Relaxed structures: CdSe/In0.1875Ga0.8125As0.25Sb0.75 on CdSe(110)

Each layer is strained to the substrate's lattice, and an alloy is one quasirandom cell.

Bulk In0.1875Ga0.8125As0.25Sb0.75, strained in its (110) plane (4 As, 13 Ga, 3 In and 12 Sb atoms), relaxed in r2SCAN+rVV10:
32
Lattice="8.6479 0 0 0 12.23 0 0 0 8.5619" pbc="T T T"
As 2.237 4.48 1.095
Ga 4.199 6.04 1.102
In 0.123 6.065 1.079
As 2.232 10.632 1.093
Sb 6.41 10.66 1.082
Ga 4.205 12.115 1.095
Sb 6.413 4.556 1.174
In 0.106 12.206 1.18
Sb 4.29 1.485 3.209
Ga 2.116 3.045 3.163
Sb 4.256 7.672 3.202
Ga 6.447 9.15 3.225
Ga 2.19 9.323 3.234
As 0.059 1.587 3.285
Ga 6.567 2.935 3.251
Sb 0.051 7.78 3.264
Ga 0.13 0.013 5.246
Sb 2.16 4.595 5.343
Sb 6.5 4.675 5.254
Ga 4.291 6.138 5.318
Ga 0.042 6.179 5.334
As 2.156 10.734 5.312
Sb 6.482 10.757 5.33
Ga 4.189 12.147 5.325
Sb 0.138 1.513 7.423
Sb 0.04 7.76 7.43
Sb 4.18 1.399 7.498
In 6.449 2.992 7.457
Sb 4.277 7.645 7.495
Ga 6.461 9.173 7.471
Ga 2.18 9.333 7.457
Ga 2.197 3.129 7.563

A superlattice of the two layers (8 As, 32 Cd, 26 Ga, 6 In, 24 Sb and 32 Se atoms), relaxed in r2SCAN:
128
Lattice="8.6479 0 0 0 12.23 0 0 0 34.4197" pbc="T T T"
Se 2.169 4.454 1.02
Cd 4.297 6.111 1.007
Se 2.169 10.499 0.966
Se 6.481 10.533 1.04
Cd 0.027 6.078 1.054
Cd 0.02 12.084 1.056
Cd 4.306 12.101 1.082
Se 6.478 4.545 1.176
Cd 2.16 2.868 3.191
Cd 2.161 8.988 3.19
Cd 6.482 8.974 3.221
Se 4.324 1.344 3.287
Se 8.645 1.341 3.259
Cd 6.485 2.874 3.259
Se 0.006 7.472 3.31
Se 4.314 7.466 3.293
Se 2.159 4.388 5.373
Se 6.483 4.405 5.421
Cd 4.314 5.927 5.448
Se 2.159 10.521 5.365
Se 6.484 10.522 5.377
Cd 8.647 12.055 5.432
Cd 0.004 5.924 5.454
Cd 4.319 12.049 5.45
Cd 2.162 9.01 7.548
Cd 6.481 8.994 7.543
Se 0.001 1.346 7.593
Se 4.317 1.345 7.605
Cd 2.16 2.883 7.557
Cd 6.482 2.87 7.576
Se 0.003 7.472 7.589
Se 4.316 7.464 7.6
Se 2.161 4.393 9.737
Se 6.481 4.411 9.725
Cd 0.004 5.932 9.741
Se 2.16 10.508 9.741
Se 6.482 10.522 9.708
Cd 4.314 5.94 9.771
Cd 0.002 12.047 9.756
Cd 4.316 12.046 9.767
Se 4.323 1.334 11.937
Se 8.642 1.328 11.93
Cd 2.157 2.86 11.901
Cd 6.484 2.869 11.869
Se 4.322 7.462 11.941
Se 8.643 7.462 11.895
Cd 2.158 8.989 11.916
Cd 6.482 8.995 11.864
Se 6.473 4.407 14.02
Cd 0.008 5.913 14.039
Se 6.477 10.495 14.044
Se 2.166 4.391 14.062
Cd 4.308 5.934 14.106
Se 2.163 10.482 14.106
Cd 0.006 12.013 14.092
Cd 4.309 12.015 14.084
Se 0.055 7.56 16.138
Se 0.046 1.452 16.184
Cd 6.433 2.887 16.2
Se 4.257 1.312 16.277
Se 4.256 7.412 16.34
Cd 6.444 8.996 16.254
Cd 2.203 3.046 16.355
Cd 2.2 9.174 16.44
Ga 4.246 0.041 18.409
As 2.232 4.63 18.448
Sb 6.41 4.593 18.363
In 0.082 6.145 18.376
Sb 6.413 10.789 18.357
In 0.075 0.126 18.489
Ga 4.227 6.092 18.458
As 2.242 10.848 18.482
Sb 4.299 1.684 20.488
Ga 6.577 3.127 20.537
Ga 2.115 3.238 20.495
Sb 4.272 7.858 20.457
Sb 0.056 7.969 20.492
Ga 6.456 9.35 20.534
As 0.061 1.774 20.564
Ga 2.2 9.526 20.566
Ga 0.135 0.186 22.523
Sb 6.509 4.864 22.538
Ga 4.195 0.094 22.595
Ga 4.3 6.325 22.579
Ga 0.05 6.37 22.58
As 2.162 10.906 22.64
Sb 6.488 10.935 22.645
Sb 2.167 4.783 22.659
Sb 0.144 1.697 24.694
In 6.457 3.182 24.748
Sb 0.043 7.937 24.695
Sb 4.188 1.586 24.765
Sb 4.284 7.824 24.763
Ga 6.466 9.35 24.779
Ga 2.185 9.507 24.765
Ga 2.203 3.312 24.864
Ga 4.209 0.07 26.923
As 2.239 4.665 26.948
In 0.12 6.245 26.914
Ga 4.202 6.218 26.925
As 2.236 10.819 26.938
In 0.102 0.155 27.01
Sb 6.414 4.734 27.041
Sb 6.409 10.834 26.951
Sb 4.288 1.659 29.041
Ga 2.122 3.232 29.011
Sb 4.252 7.838 29.025
As 0.065 1.777 29.108
Ga 6.565 3.106 29.121
Sb 0.057 7.959 29.106
Ga 6.444 9.315 29.093
Ga 2.196 9.508 29.067
Ga 0.118 0.22 31.064
Sb 6.507 4.851 31.127
Ga 4.3 6.311 31.148
As 2.147 10.936 31.126
Ga 4.201 0.119 31.176
Sb 2.149 4.773 31.193
Ga 0.031 6.363 31.181
Sb 6.495 10.957 31.178
Ga 2.146 9.384 33.126
Sb 0.102 1.569 33.321
Ga 2.152 3.173 33.312
In 6.489 3.163 33.331
Sb 0.017 7.84 33.337
Sb 4.312 7.861 33.268
Ga 6.504 9.336 33.279
Sb 4.216 1.584 33.35
